Relaxed structures: Ba3In3Ga2

One point defect at a time was put into Ba3In3Ga2: In-on-Ga antisite; Ba vacancy (14-fold site); N interstitial. The perfect cell has 32 atoms. Its lattice was held, and the atoms relaxed.

Ba3In3Ga2 (P63/mmc), relaxed in r2SCAN:
{"group": "P6_3/mmc", "cell": {"a": 6.263, "c": 14.9}, "sites": [["Ba", "2a", 0, 0, 0], ["Ba", "4f", "1/3", "2/3", 0.6227], ["Ga", "4f", "1/3", "2/3", 0.1042], ["In", "6h", 0.161, 0.3219, 0.25]]}

Ba3In3Ga2 (P63/mmc), relaxed in PBEsol:
{"group": "P6_3/mmc", "cell": {"a": 6.182, "c": 14.631}, "sites": [["Ba", "2a", 0, 0, 0], ["Ba", "4f", "1/3", "2/3", 0.6237], ["Ga", "4f", "1/3", "2/3", 0.1018], ["In", "6h", 0.1607, 0.3214, 0.25]]}

A neutral In-on-Ga antisite in Ba3In3Ga2 (P63/mmc), 32-atom cell, relaxed in r2SCAN:
32
Lattice="6.263 0 0 -3.1315 5.4239 0 0 0 29.8004" pbc="T T T"
Ga 3.131 1.808 1.504
Ba 0 3.616 1.77
In 1.512 0.873 3.659
In 4.751 0.873 3.659
In 3.131 3.678 3.659
Ba 0 3.616 5.499
Ga 3.131 1.808 5.846
Ba 0 0 7.223
In 0 3.616 8.939
Ba 3.131 1.808 9.31
In 0 1.736 11.287
In -1.628 4.556 11.287
In 1.628 4.556 11.287
Ba 3.131 1.808 13.145
Ga 0 3.616 13.443
Ba 0 0 14.985
Ga 3.131 1.808 16.514
Ba 0 3.616 16.79
In 1.509 0.871 18.669
In 4.754 0.871 18.669
In 3.131 3.681 18.669
Ba 0 3.616 20.549
Ga 3.131 1.808 20.825
Ba 0 0 22.356
Ga 0 3.616 23.903
Ba 3.131 1.808 24.18
In 0 1.744 26.062
In -1.621 4.552 26.062
In 1.621 4.552 26.062
Ba 3.131 1.808 27.946
Ga 0 3.616 28.22
Ba 0 0 29.73

A neutral In-on-Ga antisite in Ba3In3Ga2 (P63/mmc), 32-atom cell, relaxed in PBEsol:
32
Lattice="6.1821 0 0 -3.0911 5.3539 0 0 0 29.2613" pbc="T T T"
Ga 3.091 1.785 1.44
Ba 0 3.569 1.751
In 1.491 0.861 3.595
In 4.691 0.861 3.595
In 3.091 3.632 3.595
Ba 0 3.569 5.38
Ga 3.091 1.785 5.784
Ba 0 0 7.116
In 0 3.569 8.739
Ba 3.091 1.785 9.16
In 0 1.713 11.077
In -1.608 4.497 11.077
In 1.608 4.497 11.077
Ba 3.091 1.785 12.891
Ga 0 3.569 13.233
Ba 0 0 14.709
Ga 3.091 1.785 16.177
Ba 0 3.569 16.5
In 1.487 0.858 18.33
In 4.695 0.858 18.33
In 3.091 3.637 18.33
Ba 0 3.569 20.162
Ga 3.091 1.785 20.481
Ba 0 0 21.957
Ga 0 3.569 23.436
Ba 3.091 1.785 23.757
In 0 1.718 25.589
In -1.603 4.495 25.589
In 1.603 4.495 25.589
Ba 3.091 1.785 27.424
Ga 0 3.569 27.741
Ba 0 0 29.201

A neutral Ba vacancy (14-fold site) in Ba3In3Ga2 (P63/mmc), 32-atom cell, relaxed in r2SCAN:
31
Lattice="6.263 0 0 -3.1315 5.4239 0 0 0 29.8004" pbc="T T T"
Ba 0 0 0.451
Ga 3.131 1.808 1.547
In 1.529 0.883 3.68
In 4.734 0.883 3.68
In 3.131 3.658 3.68
Ba 0 3.616 5.481
Ga 3.131 1.808 5.874
Ba 0 0 7.37
Ga 0 3.616 8.946
Ba 3.131 1.808 9.24
In 0 1.749 11.136
In -1.617 4.549 11.136
In 1.617 4.549 11.136
Ba 3.131 1.808 13.046
Ga 0 3.616 13.32
Ba 0 0 14.85
Ga 3.131 1.808 16.45
Ba 0 3.616 16.717
In 1.515 0.875 18.633
In 4.748 0.875 18.633
In 3.131 3.674 18.633
Ba 0 3.616 20.546
Ga 3.131 1.808 20.82
Ba 0 0 22.316
Ga 0 3.616 23.956
Ba 3.131 1.808 24.216
In 0 1.731 26.104
In -1.632 4.558 26.104
In 1.632 4.558 26.104
Ba 3.131 1.808 28.002
Ga 0 3.616 28.256

A neutral Ba vacancy (14-fold site) in Ba3In3Ga2 (P63/mmc), 32-atom cell, relaxed in PBEsol:
31
Lattice="6.1821 0 0 -3.0911 5.3539 0 0 0 29.2613" pbc="T T T"
Ba 0 0 0.364
Ga 3.091 1.785 1.468
In 1.501 0.867 3.591
In 4.681 0.867 3.591
In 3.091 3.621 3.591
Ba 0 3.569 5.357
Ga 3.091 1.785 5.778
Ba 0 0 7.221
Ga 0 3.569 8.735
Ba 3.091 1.785 9.076
In 0 1.725 10.926
In -1.598 4.492 10.926
In 1.598 4.492 10.926
Ba 3.091 1.785 12.792
Ga 0 3.569 13.111
Ba 0 0 14.602
Ga 3.091 1.785 16.119
Ba 0 3.569 16.428
In 1.494 0.863 18.304
In 4.688 0.863 18.304
In 3.091 3.629 18.304
Ba 0 3.569 20.181
Ga 3.091 1.785 20.491
Ba 0 0 21.92
Ga 0 3.569 23.502
Ba 3.091 1.785 23.81
In 0 1.713 25.665
In -1.607 4.497 25.665
In 1.607 4.497 25.665
Ba 3.091 1.785 27.474
Ga 0 3.569 27.85

A neutral N interstitial in Ba3In3Ga2 (P63/mmc), 32-atom cell, relaxed in r2SCAN:
33
Lattice="6.263 0 0 -3.1315 5.4239 0 0 0 29.8004" pbc="T T T"
Ba 3.146 5.264 0.099
Ga 3.146 1.61 1.619
Ba 0.015 3.409 1.902
In 1.521 0.647 3.774
In 4.772 0.647 3.774
In 3.146 3.471 3.787
Ba 0.015 3.383 5.829
Ga 3.146 1.529 5.887
Ba 0.015 0.141 7.553
N 0.015 2.348 8.687
Ga 0.015 4.226 8.991
Ba 3.146 2.092 9.178
In 0.015 1.962 10.99
In -1.617 4.844 11.255
In 1.646 4.844 11.255
Ba 3.146 2.069 13.08
Ga 0.015 3.818 13.305
Ba 0.015 0.108 15.148
Ga 3.146 1.827 16.45
Ba 0.015 3.657 16.696
In 1.532 0.902 18.638
In 4.76 0.902 18.638
In 3.146 3.698 18.642
Ba 0.015 3.626 20.554
Ga 3.146 1.822 20.817
Ba 3.146 5.386 22.482
Ga 0.015 3.557 23.937
Ba 3.146 1.739 24.214
In 0.015 1.672 26.115
In -1.602 4.466 26.129
In 1.632 4.466 26.129
Ba 3.146 1.707 28.029
Ga 0.015 3.526 28.307

A neutral N interstitial in Ba3In3Ga2 (P63/mmc), 32-atom cell, relaxed in PBEsol:
33
Lattice="6.1821 0 0 -3.0911 5.3539 0 0 0 29.2613" pbc="T T T"
Ba 3.106 5.148 0.07
Ga 3.106 1.506 1.581
Ba 0.015 3.278 1.907
In 1.495 0.544 3.718
In 4.716 0.544 3.718
In 3.106 3.33 3.771
Ba 0.015 3.252 5.717
Ga 3.106 1.353 5.847
Ba 0.015 0.148 7.417
N 0.015 2.404 8.425
Ga 0.015 4.291 8.755
Ba 3.106 2.156 9.001
In 0.015 2.049 10.751
In -1.594 4.865 11.015
In 1.624 4.865 11.015
Ba 3.106 2.126 12.817
Ga 0.015 3.885 13.097
Ba 0.015 0.11 14.891
Ga 3.106 1.809 16.11
Ba 0.015 3.615 16.399
In 1.513 0.894 18.303
In 4.698 0.894 18.303
In 3.106 3.654 18.311
Ba 0.015 3.582 20.177
Ga 3.106 1.803 20.487
Ba 3.106 5.313 22.063
Ga 0.015 3.504 23.485
Ba 3.106 1.709 23.801
In 0.015 1.639 25.657
In -1.583 4.398 25.677
In 1.612 4.398 25.677
Ba 3.106 1.672 27.536
Ga 0.015 3.471 27.855
